Relaxed crystal structures

MnCo3Ni4Ge4 (P-3m1), relaxed in r2SCAN:
{"group": "P-3m1", "cell": {"a": 4.027, "c": 10.16}, "sites": [["Mn", "1a", 0, 0, 0], ["Co", "1b", 0, 0, 0.5], ["Co", "2c", 0, 0, 0.2534], ["Ge", "2d", "1/3", "2/3", 0.1383], ["Ni", "2d", "1/3", "2/3", 0.3796], ["Ge", "2d", "1/3", "2/3", 0.6264], ["Ni", "2d", "1/3", "2/3", 0.8782]]}

CoNiAs (Cmcm), relaxed in r2SCAN:
{"group": "Cmcm", "cell": {"a": 3.782, "b": 7.751, "c": 4.978}, "sites": [["Co", "4a", 0, 0, 0], ["Ni", "4c", 0, 0.3116, 0.25], ["As", "4c", 0, 0.6279, 0.25]]}

MnCo3Ni4Si4 (P63/mmc), relaxed in r2SCAN:
{"group": "P6_3/mmc", "cell": {"a": 7.763, "c": 4.94}, "sites": [["Mn", "2a", 0, 0, 0], ["Ni", "6g", 0.5, 0, 0], ["Co", "6h", 0.8347, 0.6694, 0.25], ["Ni", "2c", "1/3", "2/3", 0.25], ["Si", "6h", 0.1694, 0.3388, 0.25], ["Si", "2d", "1/3", "2/3", 0.75]]}

MnCo3Ni4Ge4 (Pnnm), relaxed in r2SCAN:
{"group": "Pnnm", "cell": {"a": 5.069, "b": 13.769, "c": 8.115}, "sites": [["Mn", "2a", 0, 0, 0], ["Mn", "2d", 0, 0.5, 0.5], ["Co", "4g", 0.1922, 0.1692, 0], ["Co", "8h", 0.2081, 0.4223, 0.2504], ["Ni", "2b", 0, 0, 0.5], ["Ni", "2c", 0, 0.5, 0], ["Ni", "4g", 0.1934, 0.6709, 0], ["Ni", "8h", 0.0188, 0.754, 0.2703], ["Ge", "4g", 0.2745, 0.3378, 0], ["Ge", "4g", 0.2876, 0.8318, 0], ["Ge", "8h", 0.2224, 0.0899, 0.2565]]}

MnCo3Ni4B4 (P-3m1), relaxed in r2SCAN:
{"group": "P-3m1", "cell": {"a": 2.61, "c": 18.987}, "sites": [["Mn", "1a", 0, 0, 0], ["Ni", "2d", "1/3", "2/3", 0.1045], ["Ni", "2c", 0, 0, 0.212], ["B", "2d", "1/3", "2/3", 0.72], ["Co", "2c", 0, 0, 0.3548], ["B", "2d", "1/3", "2/3", 0.427], ["Co", "1b", 0, 0, 0.5]]}

FeCo3Ni4Si4 (P63/mmc), relaxed in r2SCAN:
{"group": "P6_3/mmc", "cell": {"a": 7.8, "c": 4.9}, "sites": [["Fe", "2a", 0, 0, 0], ["Ni", "6g", 0.5, 0, 0], ["Co", "6h", 0.8339, 0.6678, 0.25], ["Ni", "2c", "1/3", "2/3", 0.25], ["Si", "6h", 0.1697, 0.3394, 0.25], ["Si", "2d", "1/3", "2/3", 0.75]]}
